Relaxed structures from a DFT study of a neutral Ge atom on Si's site in H-covered Si(001)-2×1, strained by −1.5% in its plane

They can include metastable forms and reference structures, such as a clean host or a free molecule. Learned potentials proposed many of the starting structures, and made any amorphous part.

A slab (GeH48Si223), relaxed in r2SCAN+rVV10 with the first 64 atoms held:
272
Lattice="15.1441 0 0 0 15.1441 0 0 0 32.5" pbc="T T F"
H 1.122 1.893 6
H 2.664 1.893 6
H 4.908 1.893 6
H 6.45 1.893 6
H 8.694 1.893 6
H 10.236 1.893 6
H 12.48 1.893 6
H 14.022 1.893 6
H 1.122 5.679 6
H 2.664 5.679 6
H 4.908 5.679 6
H 6.45 5.679 6
H 8.694 5.679 6
H 10.236 5.679 6
H 12.48 5.679 6
H 14.022 5.679 6
H 1.122 9.465 6
H 2.664 9.465 6
H 4.908 9.465 6
H 6.45 9.465 6
H 8.694 9.465 6
H 10.236 9.465 6
H 12.48 9.465 6
H 14.022 9.465 6
H 1.122 13.251 6
H 2.664 13.251 6
H 4.908 13.251 6
H 6.45 13.251 6
H 8.694 13.251 6
H 10.236 13.251 6
H 12.48 13.251 6
H 14.022 13.251 6
Si 0 1.893 6.98
Si 3.786 1.893 6.98
Si 7.572 1.893 6.98
Si 11.358 1.893 6.98
Si 0 5.679 6.98
Si 3.786 5.679 6.98
Si 7.572 5.679 6.98
Si 11.358 5.679 6.98
Si 0 9.465 6.98
Si 3.786 9.465 6.98
Si 7.572 9.465 6.98
Si 11.358 9.465 6.98
Si 0 13.251 6.98
Si 3.786 13.251 6.98
Si 7.572 13.251 6.98
Si 11.358 13.251 6.98
Si 0 0 8.354
Si 3.786 0 8.354
Si 7.572 0 8.354
Si 11.358 0 8.354
Si 0 3.786 8.354
Si 3.786 3.786 8.354
Si 7.572 3.786 8.354
Si 11.358 3.786 8.354
Si 0 7.572 8.354
Si 3.786 7.572 8.354
Si 7.572 7.572 8.354
Si 11.358 7.572 8.354
Si 0 11.358 8.354
Si 3.786 11.358 8.354
Si 7.572 11.358 8.354
Si 11.358 11.358 8.354
Si 1.893 -0.001 9.722
Si 5.679 0 9.729
Si 9.465 0 9.723
Si 13.252 -0.001 9.729
Si 1.893 3.786 9.723
Si 5.679 3.786 9.729
Si 9.465 3.786 9.723
Si 13.251 3.786 9.729
Si 1.893 7.572 9.723
Si 5.679 7.572 9.729
Si 9.465 7.572 9.723
Si 13.251 7.572 9.729
Si 1.893 11.359 9.723
Si 5.679 11.358 9.729
Si 9.465 11.358 9.723
Si 13.251 11.359 9.729
Si 1.892 1.892 11.092
Si 5.679 1.893 11.106
Si 9.465 1.893 11.094
Si 13.252 1.892 11.104
Si 1.893 5.679 11.094
Si 5.679 5.679 11.105
Si 9.465 5.679 11.094
Si 13.252 5.679 11.105
Si 1.892 9.466 11.092
Si 5.679 9.465 11.106
Si 9.465 9.465 11.094
Si 13.252 9.466 11.104
Si 1.893 13.251 11.094
Si 5.679 13.251 11.106
Si 9.465 13.251 11.094
Si 13.251 13.251 11.106
Si 0.007 1.892 12.474
Si 3.777 1.891 12.471
Si 7.579 1.893 12.474
Si 11.353 1.891 12.471
Si 0.007 5.679 12.474
Si 3.779 5.679 12.473
Si 7.579 5.679 12.473
Si 11.352 5.679 12.473
Si 0.007 9.465 12.474
Si 3.777 9.468 12.471
Si 7.579 9.465 12.474
Si 11.353 9.468 12.471
Si 0.007 13.251 12.474
Si 3.779 13.251 12.475
Si 7.579 13.251 12.475
Si 11.351 13.251 12.475
Si 0.011 -0.001 13.849
Si 3.775 0 13.849
Si 7.583 0 13.849
Si 11.347 0 13.849
Si 0.011 3.785 13.848
Si 3.772 3.783 13.844
Si 7.583 3.787 13.848
Si 11.35 3.783 13.844
Si 0.011 7.572 13.848
Si 3.772 7.575 13.844
Si 7.583 7.571 13.848
Si 11.35 7.575 13.844
Si 0.011 11.358 13.849
Si 3.775 11.358 13.849
Si 7.583 11.358 13.849
Si 11.347 11.358 13.849
Si 1.893 0 15.246
Si 5.679 0 15.201
Si 9.465 0 15.246
Si 13.251 0 15.201
Si 1.893 3.786 15.245
Si 5.675 3.782 15.195
Si 9.47 3.782 15.24
Si 13.252 3.786 15.2
Si 1.893 7.572 15.245
Si 5.675 7.576 15.195
Si 9.469 7.576 15.24
Si 13.252 7.573 15.2
Si 1.893 11.358 15.246
Si 5.679 11.358 15.201
Si 9.465 11.358 15.246
Si 13.251 11.358 15.201
Si 5.651 5.679 16.547
Si 1.893 1.893 16.63
Si 5.679 1.894 16.567
Si 9.465 1.893 16.63
Si 13.251 1.893 16.566
Si 1.889 5.679 16.629
Si 9.491 5.679 16.61
Si 13.255 5.679 16.566
Si 1.893 9.465 16.63
Si 5.679 9.465 16.567
Si 9.465 9.465 16.63
Si 13.251 9.465 16.566
Si 1.893 13.251 16.63
Si 5.679 13.251 16.567
Si 9.465 13.251 16.63
Si 13.251 13.251 16.567
Si 3.819 1.892 17.973
Si 7.539 1.887 17.974
Si 11.391 1.892 17.972
Si 15.111 1.893 17.972
Si 3.812 5.679 17.973
Ge 7.538 5.679 17.973
Si 11.397 5.679 17.972
Si 15.111 5.679 17.973
Si 3.819 9.466 17.973
Si 7.539 9.472 17.974
Si 11.391 9.466 17.972
Si 15.111 9.465 17.972
Si 3.819 13.251 17.973
Si 7.539 13.251 17.973
Si 11.391 13.251 17.973
Si 15.111 13.251 17.973
Si 3.834 0 19.348
Si 11.406 0 19.347
Si 15.097 0 19.347
Si 3.835 3.785 19.347
Si 11.406 3.785 19.347
Si 15.097 3.786 19.348
Si 3.835 7.573 19.347
Si 11.406 7.573 19.347
Si 15.097 7.572 19.347
Si 3.834 11.358 19.348
Si 7.524 11.362 19.349
Si 11.406 11.358 19.347
Si 15.096 11.358 19.347
Si 7.524 15.141 19.349
Si 7.525 3.759 19.368
Si 7.525 7.599 19.368
Si 1.893 0 20.627
Si 9.466 0 20.628
Si 1.894 3.786 20.627
Si 9.47 3.781 20.633
Si 1.894 7.572 20.627
Si 9.47 7.577 20.633
Si 1.893 11.358 20.627
Si 9.466 11.358 20.628
Si 5.679 0 20.816
Si 13.251 0 20.814
Si 5.676 3.781 20.821
Si 13.251 3.786 20.814
Si 5.676 7.577 20.821
Si 13.251 7.572 20.814
Si 5.679 11.359 20.816
Si 13.251 11.358 20.814
Si 1.894 1.893 21.968
Si 9.469 1.89 21.973
Si 1.894 5.679 21.966
Si 9.464 5.679 21.967
Si 1.894 9.466 21.968
Si 9.469 9.469 21.973
Si 1.892 13.251 21.967
Si 9.465 13.251 21.968
Si 5.677 1.89 22.229
Si 13.251 1.893 22.223
Si 5.68 5.679 22.224
Si 13.251 5.679 22.221
Si 5.677 9.469 22.229
Si 13.251 9.465 22.223
Si 5.678 13.251 22.225
Si 13.25 13.251 22.222
Si 0.103 1.893 23.474
Si 3.681 1.891 23.479
Si 7.676 1.892 23.477
Si 11.258 1.891 23.48
Si 0.103 5.679 23.473
Si 3.683 5.679 23.475
Si 7.676 5.679 23.476
Si 11.255 5.679 23.474
Si 0.103 9.465 23.474
Si 3.681 9.467 23.479
Si 7.676 9.466 23.477
Si 11.258 9.468 23.48
Si 0.102 13.251 23.474
Si 3.681 13.251 23.477
Si 7.676 13.251 23.476
Si 11.255 13.251 23.475
Si 0.69 -0.001 24.718
Si 8.267 -0.001 24.721
Si 0.692 3.786 24.717
Si 3.091 3.787 24.719
Si 8.267 3.786 24.719
Si 10.666 3.786 24.718
Si 0.692 7.572 24.717
Si 3.091 7.572 24.719
Si 8.267 7.572 24.719
Si 10.666 7.572 24.719
Si 0.69 11.359 24.718
Si 3.088 11.36 24.721
Si 8.267 11.359 24.721
Si 10.666 11.36 24.722
Si 3.088 15.143 24.721
Si 10.666 15.142 24.722
H 0.127 0 26.1
H 0.131 3.786 26.1
H 3.651 3.788 26.103
H 7.707 3.786 26.103
H 11.225 3.79 26.102
H 0.131 7.571 26.1
H 3.651 7.571 26.103
H 7.707 7.571 26.103
H 11.225 7.569 26.102
H 0.127 11.358 26.1
H 3.648 11.361 26.105
H 7.706 11.36 26.104
H 11.226 11.365 26.106
H 3.648 15.141 26.105
H 7.706 15.141 26.104
H 11.226 15.137 26.106

A slab (GeH48Si223), relaxed in r2SCAN+rVV10 with the first 64 atoms held:
272
Lattice="15.1441 0 0 0 15.1441 0 0 0 32.5" pbc="T T F"
H 1.122 1.893 6
H 2.664 1.893 6
H 4.908 1.893 6
H 6.45 1.893 6
H 8.694 1.893 6
H 10.236 1.893 6
H 12.48 1.893 6
H 14.022 1.893 6
H 1.122 5.679 6
H 2.664 5.679 6
H 4.908 5.679 6
H 6.45 5.679 6
H 8.694 5.679 6
H 10.236 5.679 6
H 12.48 5.679 6
H 14.022 5.679 6
H 1.122 9.465 6
H 2.664 9.465 6
H 4.908 9.465 6
H 6.45 9.465 6
H 8.694 9.465 6
H 10.236 9.465 6
H 12.48 9.465 6
H 14.022 9.465 6
H 1.122 13.251 6
H 2.664 13.251 6
H 4.908 13.251 6
H 6.45 13.251 6
H 8.694 13.251 6
H 10.236 13.251 6
H 12.48 13.251 6
H 14.022 13.251 6
Si 0 1.893 6.98
Si 3.786 1.893 6.98
Si 7.572 1.893 6.98
Si 11.358 1.893 6.98
Si 0 5.679 6.98
Si 3.786 5.679 6.98
Si 7.572 5.679 6.98
Si 11.358 5.679 6.98
Si 0 9.465 6.98
Si 3.786 9.465 6.98
Si 7.572 9.465 6.98
Si 11.358 9.465 6.98
Si 0 13.251 6.98
Si 3.786 13.251 6.98
Si 7.572 13.251 6.98
Si 11.358 13.251 6.98
Si 0 0 8.354
Si 3.786 0 8.354
Si 7.572 0 8.354
Si 11.358 0 8.354
Si 0 3.786 8.354
Si 3.786 3.786 8.354
Si 7.572 3.786 8.354
Si 11.358 3.786 8.354
Si 0 7.572 8.354
Si 3.786 7.572 8.354
Si 7.572 7.572 8.354
Si 11.358 7.572 8.354
Si 0 11.358 8.354
Si 3.786 11.358 8.354
Si 7.572 11.358 8.354
Si 11.358 11.358 8.354
Si 1.893 0 9.723
Si 5.679 0 9.73
Si 9.465 0 9.723
Si 13.251 0 9.73
Si 1.893 3.786 9.724
Si 5.678 3.784 9.727
Si 9.467 3.783 9.721
Si 13.251 3.786 9.73
Si 1.893 7.572 9.724
Si 5.679 7.572 9.73
Si 9.465 7.572 9.723
Si 13.251 7.572 9.73
Si 1.893 11.358 9.724
Si 5.678 11.361 9.727
Si 9.467 11.361 9.721
Si 13.251 11.358 9.73
Si 1.893 1.893 11.094
Si 5.679 1.892 11.107
Si 9.465 1.892 11.095
Si 13.251 1.893 11.106
Si 1.893 5.679 11.095
Si 5.676 5.675 11.102
Si 9.469 5.676 11.09
Si 13.251 5.679 11.107
Si 1.893 9.465 11.095
Si 5.676 9.469 11.102
Si 9.469 9.469 11.09
Si 13.251 9.465 11.107
Si 1.893 13.251 11.095
Si 5.679 13.252 11.107
Si 9.465 13.252 11.095
Si 13.251 13.251 11.106
Si 0.007 1.893 12.475
Si 3.779 1.893 12.475
Si 7.579 1.889 12.475
Si 11.352 1.893 12.475
Si 0.007 5.679 12.475
Si 3.779 5.679 12.476
Si 7.579 5.653 12.457
Si 11.351 5.679 12.476
Si 0.007 9.465 12.475
Si 3.779 9.466 12.476
Si 7.579 9.491 12.457
Si 11.351 9.466 12.476
Si 0.007 13.251 12.475
Si 3.779 13.252 12.475
Si 7.579 13.255 12.475
Si 11.352 13.252 12.475
Si 0.011 0 13.85
Si 3.775 0 13.85
Si 11.347 0 13.85
Si 0.011 3.786 13.85
Si 3.774 3.786 13.85
Si 7.583 3.779 13.85
Si 11.348 3.786 13.85
Si 0.011 11.358 13.85
Si 3.774 11.359 13.85
Si 7.583 11.364 13.85
Si 11.347 11.359 13.85
Si 7.583 0 13.851
Si 0.011 7.572 13.85
Si 3.768 7.572 13.851
Ge 7.584 7.572 13.852
Si 11.354 7.572 13.851
Si 1.893 0 15.247
Si 5.678 0 15.202
Si 9.466 0 15.247
Si 13.251 0 15.202
Si 1.893 3.786 15.247
Si 5.678 3.787 15.201
Si 9.466 3.787 15.247
Si 13.252 3.786 15.202
Si 1.889 7.572 15.248
Si 5.652 7.572 15.222
Si 13.255 7.572 15.203
Si 1.893 11.358 15.247
Si 5.678 11.358 15.201
Si 9.466 11.358 15.247
Si 13.251 11.358 15.202
Si 9.493 7.572 15.268
Si 1.893 1.893 16.631
Si 5.679 1.894 16.568
Si 9.466 1.893 16.631
Si 13.251 1.893 16.568
Si 1.893 5.678 16.632
Si 5.674 5.675 16.574
Si 9.47 5.675 16.638
Si 13.252 5.678 16.569
Si 1.893 9.466 16.632
Si 5.674 9.469 16.574
Si 9.47 9.469 16.638
Si 13.252 9.466 16.569
Si 1.893 13.251 16.631
Si 5.679 13.251 16.568
Si 9.465 13.251 16.631
Si 13.251 13.251 16.568
Si 3.819 1.893 17.974
Si 7.539 1.894 17.973
Si 11.392 1.893 17.974
Si 15.111 1.893 17.974
Si 3.816 5.676 17.979
Si 7.539 5.68 17.974
Si 11.395 5.676 17.979
Si 15.111 5.678 17.975
Si 3.816 9.468 17.979
Si 7.539 9.465 17.974
Si 11.395 9.468 17.979
Si 15.111 9.466 17.975
Si 3.819 13.251 17.974
Si 7.539 13.251 17.973
Si 11.391 13.251 17.974
Si 15.111 13.251 17.974
Si 3.834 0 19.349
Si 7.524 0 19.348
Si 11.406 0 19.349
Si 15.096 0 19.349
Si 7.525 3.786 19.348
Si 15.097 3.785 19.35
Si 3.833 7.572 19.35
Si 7.524 7.572 19.349
Si 11.407 7.572 19.35
Si 15.097 7.572 19.349
Si 7.524 11.358 19.348
Si 15.096 11.359 19.35
Si 3.832 3.784 19.352
Si 11.408 3.783 19.352
Si 3.832 11.361 19.352
Si 11.408 11.361 19.352
Si 1.893 0 20.628
Si 9.465 0 20.627
Si 1.892 3.784 20.631
Si 9.465 3.786 20.628
Si 1.893 7.572 20.629
Si 9.465 7.572 20.628
Si 1.891 11.36 20.631
Si 9.465 11.359 20.628
Si 5.679 0 20.815
Si 13.251 0 20.816
Si 5.679 3.786 20.816
Si 13.253 3.784 20.818
Si 5.679 7.572 20.816
Si 13.252 7.572 20.816
Si 5.679 11.359 20.816
Si 13.253 11.36 20.818
Si 1.892 1.892 21.97
Si 9.465 1.893 21.968
Si 1.893 5.679 21.969
Si 9.465 5.679 21.968
Si 1.893 9.465 21.969
Si 9.465 9.465 21.968
Si 1.892 13.253 21.97
Si 9.465 13.252 21.968
Si 5.679 1.893 22.224
Si 13.252 1.892 22.226
Si 5.679 5.679 22.224
Si 13.252 5.679 22.225
Si 5.679 9.465 22.223
Si 13.252 9.465 22.225
Si 5.679 13.252 22.224
Si 13.252 13.252 22.226
Si 0.104 1.892 23.479
Si 3.683 1.893 23.476
Si 7.675 1.893 23.476
Si 11.255 1.893 23.476
Si 0.104 5.679 23.477
Si 3.683 5.679 23.476
Si 7.675 5.679 23.475
Si 11.255 5.679 23.476
Si 0.103 9.465 23.477
Si 3.683 9.465 23.476
Si 7.675 9.465 23.475
Si 11.255 9.465 23.476
Si 0.103 13.252 23.479
Si 3.683 13.251 23.476
Si 7.675 13.251 23.476
Si 11.255 13.251 23.476
Si 0.695 0 24.723
Si 3.094 0 24.72
Si 8.265 0 24.72
Si 10.664 0 24.719
Si 0.694 3.786 24.72
Si 3.093 3.786 24.719
Si 8.265 3.786 24.719
Si 10.664 3.786 24.718
Si 0.694 7.572 24.72
Si 3.093 7.572 24.719
Si 8.265 7.572 24.718
Si 10.664 7.572 24.718
Si 0.694 11.358 24.72
Si 3.093 11.358 24.719
Si 8.265 11.358 24.719
Si 10.665 11.358 24.719
H 0.136 0 26.107
H 3.656 0 26.103
H 7.704 -0.001 26.103
H 11.224 0 26.103
H 0.135 3.786 26.104
H 3.654 3.786 26.102
H 7.705 3.786 26.102
H 11.225 3.786 26.102
H 0.135 7.572 26.104
H 3.654 7.573 26.102
H 7.705 7.572 26.102
H 11.225 7.572 26.102
H 0.135 11.357 26.104
H 3.654 11.358 26.102
H 7.705 11.357 26.102
H 11.225 11.358 26.102
